Relaxed structures from a DFT study of Al substituting for Sc at the Σ3 (112)[1-10] symmetric tilt grain boundary in L12 Al3Sc

They can include metastable forms and reference structures, such as a clean host or a free molecule. Learned potentials proposed many of the starting structures, and made any amorphous part.

A periodic cell (Al181Sc59), relaxed in r2SCAN with the first 40 atoms held:
240
Lattice="11.5587 7.0782 0 -11.5587 7.0782 0 0 0 25.6101" pbc="T T T"
Sc 0 2.244 0.125
Sc 0 9.322 0.125
Al -7.167 4.613 0.354
Al -4.392 4.613 0.354
Al 4.392 4.613 0.354
Al 7.167 4.613 0.354
Al -1.486 4.699 0.416
Al 1.485 4.699 0.416
Al -1.486 11.777 0.416
Al 1.485 11.777 0.416
Sc -2.957 2.21 0.86
Sc 2.957 2.21 0.86
Al -5.78 9.195 0.866
Al 5.779 9.195 0.866
Sc -2.957 9.288 0.86
Sc 2.957 9.288 0.86
Al -10.169 7.025 1.826
Al -1.39 7.025 1.826
Al 1.39 7.025 1.826
Al 10.169 7.025 1.826
Al -7.186 6.944 1.862
Al -4.374 6.944 1.862
Al 4.373 6.943 1.862
Al 7.185 6.943 1.862
Al -5.78 4.835 23.697
Sc -2.883 4.805 23.654
Sc 2.883 4.805 23.654
Al 5.779 4.835 23.697
Sc -2.883 11.883 23.654
Sc 2.883 11.883 23.654
Al 0 4.733 23.753
Al 0 11.811 23.753
Al -9.997 7.127 24.718
Al -1.562 7.127 24.718
Al 1.562 7.127 24.718
Al 9.997 7.127 24.718
Al -7.208 7.172 24.718
Al -4.351 7.172 24.718
Al 4.351 7.172 24.718
Al 7.208 7.172 24.718
Al -2.899 4.572 2.747
Al 2.901 4.571 2.747
Al -2.899 11.648 2.748
Al 2.902 11.649 2.747
Sc -5.779 4.562 2.78
Sc 0.001 4.615 2.781
Sc 5.78 4.562 2.78
Sc 0.001 11.695 2.782
Al -1.422 2.218 3.413
Al 1.423 2.22 3.414
Al -1.422 9.297 3.411
Al 1.424 9.298 3.412
Al -7.223 9.278 3.474
Al -4.335 9.28 3.476
Al 4.336 9.278 3.474
Al 7.224 9.279 3.476
Sc -8.674 6.964 4.361
Al -5.779 6.961 4.359
Sc -2.883 6.967 4.362
Al 0.002 6.982 4.353
Sc 2.886 6.964 4.361
Al 5.78 6.961 4.358
Sc 8.676 6.965 4.362
Al 0.001 14.06 4.357
Al -7.224 4.61 5.234
Al -4.331 4.61 5.232
Al -1.443 4.621 5.228
Al 1.447 4.619 5.226
Al 4.335 4.61 5.234
Al 7.229 4.611 5.233
Al -1.442 11.702 5.23
Al 1.446 11.7 5.229
Al -2.88 2.251 5.995
Sc 0.001 2.256 5.985
Al 2.883 2.252 5.995
Sc -5.779 9.314 6.005
Al -2.881 9.332 5.992
Sc 0.001 9.335 5.98
Al 2.884 9.333 5.992
Sc 5.781 9.314 6.005
Al -10.118 6.966 6.877
Al -7.233 6.954 6.868
Al -4.328 6.953 6.866
Al -1.439 6.967 6.873
Al 1.442 6.965 6.872
Al 4.33 6.952 6.865
Al 7.236 6.955 6.868
Al 10.122 6.967 6.878
Al -5.778 4.59 7.758
Sc -2.892 4.609 7.772
Al 0.002 4.617 7.758
Sc 2.895 4.609 7.771
Al 5.782 4.59 7.759
Sc -2.89 11.687 7.774
Al 0.002 11.698 7.76
Sc 2.895 11.687 7.775
Al -1.432 2.244 8.492
Al 1.436 2.245 8.493
Al -7.229 9.3 8.48
Al -4.328 9.296 8.479
Al -1.43 9.322 8.482
Al 1.433 9.323 8.482
Al 4.33 9.296 8.476
Al 7.231 9.3 8.482
Sc -5.784 6.949 9.346
Sc 5.785 6.949 9.345
Al -8.659 6.96 9.395
Al -2.901 6.954 9.391
Sc 0.002 6.983 9.401
Al 2.905 6.952 9.39
Al 8.662 6.961 9.395
Sc 0.002 14.067 9.424
Al -1.488 4.7 10.385
Al 1.493 4.699 10.383
Al -1.489 11.781 10.394
Al 1.494 11.781 10.393
Al -7.198 4.663 10.5
Al -4.356 4.666 10.504
Al 4.362 4.664 10.498
Al 7.203 4.665 10.5
Sc -2.878 2.283 10.868
Sc 2.882 2.282 10.869
Al -5.775 9.323 10.896
Al 5.778 9.322 10.895
Sc -2.876 9.354 10.852
Al 0.001 9.423 10.949
Sc 2.88 9.352 10.852
Al 0.002 2.348 10.984
Al -10.011 7.049 11.941
Al -7.218 6.99 11.928
Al -4.354 6.992 11.918
Al -1.55 7.029 11.914
Al 1.552 7.03 11.914
Al 4.356 6.992 11.917
Al 7.221 6.99 11.924
Al 10.014 7.048 11.94
Sc 0.003 4.823 12.967
Sc 0.003 11.928 12.957
Al -7.151 9.534 13.17
Al -4.383 9.535 13.162
Al -1.475 9.451 13.224
Al 1.481 9.452 13.225
Al 4.386 9.535 13.161
Al 7.154 9.537 13.168
Al -1.478 2.386 13.268
Al 1.483 2.385 13.27
Sc -2.981 4.871 13.628
Sc 2.982 4.87 13.63
Al -5.784 4.953 13.664
Al 5.787 4.952 13.663
Sc -2.958 11.938 13.661
Sc 2.962 11.936 13.665
Al -1.39 7.11 14.628
Al 1.392 7.109 14.629
Al -10.16 7.14 14.653
Al 10.166 7.144 14.653
Al -7.175 7.205 14.67
Al -4.364 7.204 14.663
Al 4.368 7.203 14.663
Al 7.181 7.206 14.67
Al 0 2.442 15.513
Al -2.883 2.482 15.547
Al 2.885 2.483 15.549
Sc 0 9.531 15.588
Sc -5.768 9.582 15.586
Al -2.894 9.576 15.553
Al 2.895 9.576 15.553
Sc 5.771 9.585 15.584
Al -1.396 4.792 16.166
Al 1.397 4.792 16.167
Al -1.422 11.935 16.211
Al 1.428 11.937 16.212
Al -7.221 4.865 16.273
Al -4.323 4.86 16.261
Al 4.326 4.86 16.261
Al 7.224 4.867 16.27
Al 0.002 0.135 17.108
Al 0.001 7.15 17.142
Sc -8.651 7.167 17.176
Al -5.769 7.187 17.159
Sc -2.879 7.176 17.157
Sc 2.881 7.175 17.157
Al 5.772 7.188 17.158
Sc 8.654 7.168 17.173
Al -1.418 2.463 17.955
Al 1.419 2.462 17.956
Al -7.228 9.532 18.027
Al -4.329 9.538 18.035
Al -1.443 9.53 18.024
Al 1.445 9.53 18.026
Al 4.33 9.539 18.034
Al 7.228 9.533 18.027
Sc -5.768 4.833 18.793
Al -2.871 4.811 18.781
Sc 0.001 4.838 18.796
Al 2.872 4.812 18.78
Sc 5.769 4.833 18.793
Al -2.881 11.895 18.79
Sc 0.001 11.904 18.773
Al 2.881 11.895 18.789
Al -10.121 7.195 19.651
Al -7.226 7.199 19.665
Al -4.325 7.199 19.663
Al -1.439 7.188 19.668
Al 1.441 7.186 19.668
Al 4.326 7.199 19.663
Al 7.228 7.2 19.665
Al 10.119 7.196 19.651
Al 0 2.467 20.524
Sc -2.896 2.467 20.561
Sc 2.895 2.467 20.561
Sc -2.889 9.546 20.567
Al 0 9.537 20.552
Sc 2.889 9.545 20.567
Al -5.777 9.563 20.554
Al 5.777 9.563 20.552
Al -1.436 4.828 21.283
Al 1.435 4.829 21.282
Al -7.227 4.856 21.276
Al -4.329 4.856 21.275
Al 4.331 4.856 21.276
Al 7.229 4.857 21.274
Al -1.431 11.914 21.282
Al 1.431 11.915 21.281
Sc -5.78 7.208 22.143
Sc 5.782 7.208 22.142
Sc 0 0.105 22.185
Al -8.656 7.202 22.187
Al -2.903 7.201 22.188
Sc 0 7.17 22.204
Al 2.904 7.201 22.189
Al 8.656 7.202 22.186
Al -1.492 2.384 23.17
Al 1.49 2.385 23.171
Al -1.493 9.461 23.176
Al 1.493 9.461 23.176
Al -7.199 9.494 23.288
Al -4.36 9.496 23.286
Al 4.358 9.494 23.288
Al 7.197 9.495 23.285

A periodic cell (Al181Sc59), relaxed in r2SCAN with the first 40 atoms held:
240
Lattice="11.5587 7.0782 0 -11.5587 7.0782 0 0 0 25.6101" pbc="T T T"
Sc 0 2.244 0.125
Sc 0 9.322 0.125
Al -7.167 4.613 0.354
Al -4.392 4.613 0.354
Al 4.392 4.613 0.354
Al 7.167 4.613 0.354
Al -1.486 4.699 0.416
Al 1.485 4.699 0.416
Al -1.486 11.777 0.416
Al 1.485 11.777 0.416
Sc -2.957 2.21 0.86
Sc 2.957 2.21 0.86
Al -5.78 9.195 0.866
Al 5.779 9.195 0.866
Sc -2.957 9.288 0.86
Sc 2.957 9.288 0.86
Al -10.169 7.025 1.826
Al -1.39 7.025 1.826
Al 1.39 7.025 1.826
Al 10.169 7.025 1.826
Al -7.186 6.944 1.862
Al -4.374 6.944 1.862
Al 4.373 6.943 1.862
Al 7.185 6.943 1.862
Al -5.78 4.835 23.697
Sc -2.883 4.805 23.654
Sc 2.883 4.805 23.654
Al 5.779 4.835 23.697
Sc -2.883 11.883 23.654
Sc 2.883 11.883 23.654
Al 0 4.733 23.753
Al 0 11.811 23.753
Al -9.997 7.127 24.718
Al -1.562 7.127 24.718
Al 1.562 7.127 24.718
Al 9.997 7.127 24.718
Al -7.208 7.172 24.718
Al -4.351 7.172 24.718
Al 4.351 7.172 24.718
Al 7.208 7.172 24.718
Al -2.899 4.573 2.747
Al 2.902 4.573 2.745
Al -2.899 11.651 2.746
Al 2.902 11.651 2.747
Sc -5.779 4.565 2.781
Sc 0.001 4.618 2.781
Sc 5.78 4.562 2.78
Sc 0.001 11.695 2.781
Al -1.423 2.221 3.411
Al 1.424 2.222 3.413
Al -1.422 9.298 3.412
Al 1.423 9.301 3.413
Al -7.222 9.279 3.474
Al -4.335 9.28 3.475
Al 4.336 9.28 3.471
Al 7.224 9.281 3.472
Sc -8.673 6.967 4.361
Al -5.779 6.963 4.361
Sc -2.883 6.969 4.362
Al 0 6.985 4.354
Sc 2.884 6.968 4.359
Al 5.78 6.964 4.355
Sc 8.677 6.969 4.36
Al 0.003 14.063 4.354
Al -7.223 4.617 5.235
Al -4.331 4.617 5.234
Al -1.444 4.625 5.228
Al 1.446 4.623 5.226
Al 4.334 4.613 5.231
Al 7.229 4.613 5.229
Al -1.442 11.703 5.227
Al 1.448 11.702 5.227
Al -2.879 2.258 5.99
Sc 0.002 2.26 5.981
Al 2.884 2.255 5.996
Sc -5.777 9.317 6.006
Al -2.88 9.333 5.995
Sc 0 9.338 5.981
Al 2.882 9.337 5.991
Sc 5.781 9.319 6
Al -10.114 6.972 6.876
Al -7.228 6.958 6.871
Al -4.327 6.959 6.871
Al -1.44 6.973 6.877
Al 1.439 6.971 6.873
Al 4.328 6.96 6.86
Al 7.233 6.96 6.86
Al 10.124 6.972 6.872
Al -5.777 4.599 7.764
Sc -2.892 4.615 7.772
Al 0.001 4.623 7.752
Sc 2.894 4.615 7.765
Al 5.782 4.595 7.76
Sc -2.89 11.694 7.764
Al 0.003 11.701 7.752
Sc 2.897 11.693 7.771
Al -1.427 2.249 8.483
Al 1.438 2.252 8.49
Al -7.228 9.305 8.486
Al -4.328 9.306 8.489
Al -1.434 9.329 8.489
Al 1.433 9.328 8.485
Al 4.33 9.305 8.473
Al 7.231 9.306 8.474
Sc 5.781 6.96 9.331
Al -8.649 6.965 9.396
Sc -5.778 6.964 9.363
Al -2.906 6.965 9.398
Sc -0.006 6.987 9.412
Al 2.903 6.962 9.384
Al 8.66 6.962 9.384
Sc 0.009 14.066 9.412
Al -1.494 4.701 10.38
Al 1.5 4.704 10.38
Al -1.495 11.782 10.378
Al 1.499 11.78 10.378
Al -7.195 4.676 10.505
Al -4.357 4.677 10.505
Al 4.361 4.675 10.465
Al 7.203 4.676 10.463
Sc -2.883 2.281 10.851
Sc 2.892 2.288 10.874
Al -5.778 9.341 10.937
Al 5.781 9.326 10.892
Sc -2.888 9.367 10.873
Sc 2.887 9.36 10.853
Al 0.004 2.35 10.954
Al 0 9.429 10.954
Al -9.987 7.034 11.926
Al -1.57 7.033 11.927
Al 1.554 7.041 11.912
Al 4.349 7 11.909
Al 7.213 6.999 11.906
Al 10.008 7.04 11.912
Al -7.196 7.01 11.952
Al -4.358 7.009 11.95
Sc 0.006 4.825 12.924
Sc 0 11.902 12.922
Al -1.483 2.376 13.223
Al 1.485 2.373 13.239
Al -1.479 9.45 13.238
Al 1.488 9.455 13.226
Al 4.394 9.544 13.164
Al 7.169 9.544 13.164
Al -7.144 9.565 13.233
Al -4.412 9.565 13.232
Sc 2.943 4.882 13.625
Sc -2.941 11.96 13.625
Sc -2.951 4.861 13.663
Al 5.779 4.946 13.665
Al -5.778 4.961 13.674
Sc 2.953 11.939 13.665
Al -10.185 7.118 14.634
Al -1.37 7.119 14.633
Al 1.398 7.124 14.63
Al 10.164 7.124 14.63
Al -7.185 7.215 14.69
Al -4.368 7.213 14.689
Al 4.372 7.202 14.656
Al 7.189 7.201 14.656
Al -2.939 9.565 15.55
Sc -0.002 2.448 15.588
Al -2.904 2.495 15.55
Al 2.939 2.484 15.552
Al -5.777 9.524 15.579
Sc 0.003 9.525 15.589
Al 2.905 9.573 15.553
Sc 5.78 9.582 15.588
Al -1.417 4.842 16.208
Al 1.441 4.839 16.195
Al 4.373 4.809 16.236
Al 7.187 4.809 16.235
Al -1.439 11.915 16.196
Al 1.42 11.921 16.21
Al -7.228 4.867 16.278
Al -4.328 4.869 16.276
Al -5.777 7.212 17.125
Al 5.78 7.17 17.149
Al -0.01 0.084 17.154
Sc -8.698 7.162 17.171
Sc -2.859 7.165 17.17
Al 0.011 7.163 17.154
Sc 2.891 7.172 17.156
Sc 8.669 7.174 17.155
Al -1.448 2.447 18.028
Al 1.45 2.441 18.025
Al -7.202 9.542 17.981
Al -4.358 9.543 17.983
Al -1.45 9.52 18.023
Al 1.448 9.524 18.029
Al 4.332 9.536 18.029
Al 7.227 9.537 18.03
Sc -5.779 4.837 18.801
Al -2.881 4.813 18.79
Sc 0.014 4.808 18.767
Al 2.894 4.809 18.781
Sc 5.779 4.856 18.824
Al -2.894 11.887 18.781
Sc -0.012 11.886 18.769
Al 2.881 11.892 18.791
Al -7.231 7.204 19.647
Al -4.328 7.205 19.645
Al -10.125 7.182 19.676
Al -1.434 7.183 19.674
Al 1.443 7.181 19.672
Al 4.327 7.198 19.66
Al 7.234 7.198 19.66
Al 10.116 7.183 19.671
Al -0.003 2.454 20.55
Al -5.779 9.566 20.533
Sc -2.898 2.465 20.568
Sc 2.889 2.465 20.565
Sc -2.89 9.543 20.564
Al 0.003 9.533 20.551
Sc 2.897 9.543 20.568
Al 5.779 9.559 20.555
Al -1.43 4.83 21.282
Al 1.432 4.831 21.282
Al -7.228 4.857 21.277
Al -4.329 4.857 21.274
Al 4.326 4.853 21.279
Al 7.234 4.853 21.276
Al -1.432 11.908 21.282
Al 1.429 11.909 21.282
Sc -5.779 7.21 22.12
Sc 5.78 7.2 22.136
Sc 0.001 0.096 22.213
Al -8.656 7.201 22.188
Al -2.903 7.201 22.187
Sc -0.001 7.175 22.213
Al 2.903 7.199 22.19
Al 8.656 7.2 22.188
Al -1.495 2.382 23.178
Al 1.492 2.382 23.179
Al -1.493 9.461 23.179
Al 1.493 9.461 23.178
Al -7.202 9.493 23.282
Al -4.359 9.494 23.279
Al 4.358 9.493 23.285
Al 7.198 9.495 23.284

A periodic cell (Al181Sc59), relaxed in r2SCAN with the first 40 atoms held:
240
Lattice="11.5587 7.0782 0 -11.5587 7.0782 0 0 0 25.6101" pbc="T T T"
Sc 0 2.244 0.125
Sc 0 9.322 0.125
Al -7.167 4.613 0.354
Al -4.392 4.613 0.354
Al 4.392 4.613 0.354
Al 7.167 4.613 0.354
Al -1.486 4.699 0.416
Al 1.485 4.699 0.416
Al -1.486 11.777 0.416
Al 1.485 11.777 0.416
Sc -2.957 2.21 0.86
Sc 2.957 2.21 0.86
Al -5.78 9.195 0.866
Al 5.779 9.195 0.866
Sc -2.957 9.288 0.86
Sc 2.957 9.288 0.86
Al -10.169 7.025 1.826
Al -1.39 7.025 1.826
Al 1.39 7.025 1.826
Al 10.169 7.025 1.826
Al -7.186 6.944 1.862
Al -4.374 6.944 1.862
Al 4.373 6.943 1.862
Al 7.185 6.943 1.862
Al -5.78 4.835 23.697
Sc -2.883 4.805 23.654
Sc 2.883 4.805 23.654
Al 5.779 4.835 23.697
Sc -2.883 11.883 23.654
Sc 2.883 11.883 23.654
Al 0 4.733 23.753
Al 0 11.811 23.753
Al -9.997 7.127 24.718
Al -1.562 7.127 24.718
Al 1.562 7.127 24.718
Al 9.997 7.127 24.718
Al -7.208 7.172 24.718
Al -4.351 7.172 24.718
Al 4.351 7.172 24.718
Al 7.208 7.172 24.718
Al -2.898 4.572 2.745
Al 2.904 4.572 2.747
Al 2.901 11.648 2.744
Al -2.901 11.652 2.747
Sc -5.779 4.561 2.782
Sc 0.004 4.617 2.78
Sc 5.781 4.573 2.798
Sc -0.001 11.695 2.78
Al -1.423 2.219 3.41
Al 1.422 2.22 3.41
Al -1.419 9.296 3.408
Al 1.424 9.299 3.411
Al -7.22 9.281 3.47
Al -4.336 9.282 3.471
Al 4.333 9.277 3.472
Al 7.227 9.279 3.473
Sc -8.671 6.966 4.357
Al -5.779 6.962 4.353
Sc -2.884 6.966 4.357
Al 0.002 6.982 4.353
Sc 2.886 6.965 4.36
Al 5.78 6.965 4.377
Sc 8.675 6.967 4.362
Al 0.002 14.059 4.353
Al -7.225 4.615 5.233
Al -4.329 4.614 5.231
Al -1.443 4.62 5.223
Al 1.447 4.622 5.226
Al 7.226 4.62 5.249
Al -1.442 11.701 5.226
Al 1.448 11.697 5.221
Al 4.338 4.62 5.25
Al -2.891 2.253 5.992
Sc -0.008 2.251 5.981
Al 2.885 2.252 5.988
Sc -5.777 9.315 5.997
Al -2.881 9.329 5.987
Sc 0.011 9.33 5.981
Al 2.894 9.333 5.993
Sc 5.781 9.337 5.98
Al -7.23 6.95 6.861
Al -10.119 6.962 6.864
Al -4.325 6.952 6.86
Al -1.436 6.964 6.866
Al 1.453 6.96 6.875
Al 4.372 6.952 6.925
Al 7.192 6.951 6.925
Al 10.11 6.961 6.874
Al 0 4.618 7.746
Al 0.005 11.695 7.745
Al -5.777 4.576 7.757
Sc -2.895 4.605 7.767
Sc 2.885 4.594 7.763
Al 5.784 4.609 7.787
Sc -2.878 11.673 7.759
Sc 2.898 11.683 7.766
Al -1.435 2.242 8.48
Al 1.433 2.24 8.476
Al 4.36 9.245 8.482
Al 7.198 9.243 8.485
Al -7.23 9.292 8.465
Al -4.324 9.293 8.465
Al -1.428 9.318 8.476
Al 1.44 9.322 8.48
Sc -5.778 6.94 9.334
Al -8.652 6.952 9.38
Al -2.904 6.952 9.381
Sc 0.002 6.983 9.399
Al 2.947 6.954 9.393
Al 8.614 6.954 9.391
Sc 0.001 14.06 9.398
Al 5.778 6.816 9.462
Al -1.491 4.702 10.361
Al 1.495 4.697 10.355
Al -1.49 11.776 10.351
Al 1.495 11.78 10.358
Al -7.198 4.658 10.492
Al -4.358 4.66 10.495
Al 4.36 4.663 10.515
Al 7.204 4.664 10.509
Sc -2.861 2.297 10.85
Sc 2.881 2.272 10.843
Sc -2.877 9.351 10.842
Al 0.004 2.345 10.94
Al 5.778 9.24 10.853
Al -5.778 9.319 10.889
Al -0.002 9.424 10.941
Sc 2.863 9.374 10.853
Al -10.001 7.028 11.906
Al -7.212 6.986 11.913
Al -4.344 6.986 11.911
Al -1.558 7.027 11.907
Al 1.553 7.041 11.9
Al 4.35 7.004 11.92
Al 7.205 7.002 11.914
Al 10.007 7.04 11.896
Sc 0.011 4.828 12.902
Sc -0.009 11.908 12.899
Al 4.391 9.532 13.144
Al 7.169 9.532 13.143
Al -1.476 2.376 13.219
Al 1.488 2.373 13.219
Al -7.167 9.533 13.155
Al -4.389 9.531 13.154
Al -1.485 9.451 13.218
Al 1.479 9.456 13.221
Sc -2.96 4.857 13.647
Sc 2.966 4.867 13.649
Al 5.779 4.979 13.628
Sc -2.967 11.946 13.646
Sc 2.96 11.935 13.649
Al -5.779 4.961 13.655
Al -10.173 7.121 14.621
Al -1.385 7.123 14.621
Al 1.396 7.127 14.623
Al 10.163 7.128 14.621
Al -7.184 7.209 14.659
Al -4.373 7.209 14.659
Al 4.372 7.213 14.674
Al 7.188 7.213 14.672
Al -2.9 2.503 15.546
Al 2.902 2.507 15.544
Al -2.903 9.586 15.543
Al 2.899 9.581 15.549
Sc 0 2.456 15.582
Sc -0.002 9.534 15.582
Sc -5.779 9.598 15.577
Sc 5.78 9.593 15.564
Al -1.424 4.851 16.21
Al 1.423 4.857 16.207
Al -1.423 11.934 16.207
Al 1.424 11.931 16.209
Al -7.224 4.873 16.268
Al -4.334 4.874 16.267
Al 4.332 4.876 16.273
Al 7.227 4.877 16.272
Al -0.001 0.092 17.151
Sc -8.676 7.188 17.156
Al -5.779 7.195 17.153
Sc -2.885 7.19 17.155
Al -0.001 7.171 17.152
Sc 2.882 7.189 17.163
Al 5.779 7.198 17.159
Sc 8.676 7.191 17.162
Al -1.447 2.457 18.024
Al 1.444 2.455 18.025
Al -7.227 9.545 18.027
Al -4.334 9.545 18.029
Al -1.446 9.535 18.024
Al 1.446 9.534 18.026
Al 4.331 9.546 18.028
Al 7.225 9.546 18.029
Sc -5.78 4.843 18.798
Al -2.882 4.824 18.789
Sc 0 4.82 18.778
Al 2.881 4.824 18.789
Sc 5.779 4.841 18.801
Al -2.882 11.901 18.788
Sc 0 11.899 18.778
Al 2.881 11.903 18.788
Al -10.12 7.189 19.671
Al -7.232 7.202 19.661
Al -4.327 7.203 19.661
Al -1.441 7.19 19.671
Al 1.439 7.189 19.672
Al 4.327 7.204 19.663
Al 7.231 7.205 19.662
Al 10.119 7.191 19.671
Sc -2.894 2.47 20.568
Al -0.001 2.461 20.551
Sc 2.892 2.47 20.566
Sc -2.895 9.548 20.566
Al -0.001 9.539 20.552
Sc 2.893 9.548 20.569
Al -5.78 9.566 20.553
Al 5.778 9.568 20.55
Al -1.433 4.835 21.282
Al 1.431 4.835 21.282
Al -7.229 4.86 21.276
Al -4.329 4.86 21.273
Al 4.329 4.86 21.276
Al 7.23 4.86 21.274
Al -1.432 11.913 21.282
Al 1.431 11.914 21.282
Sc -5.779 7.209 22.139
Sc 5.78 7.21 22.139
Sc -0.001 0.098 22.21
Al -8.656 7.203 22.188
Al -2.903 7.203 22.187
Sc 0 7.176 22.209
Al 2.902 7.202 22.188
Al 8.655 7.203 22.189
Al -1.495 2.383 23.178
Al 1.493 2.384 23.177
Al -1.494 9.462 23.177
Al 1.492 9.461 23.178
Al -7.201 9.495 23.285
Al -4.36 9.496 23.283
Al 4.358 9.494 23.289
Al 7.198 9.496 23.288
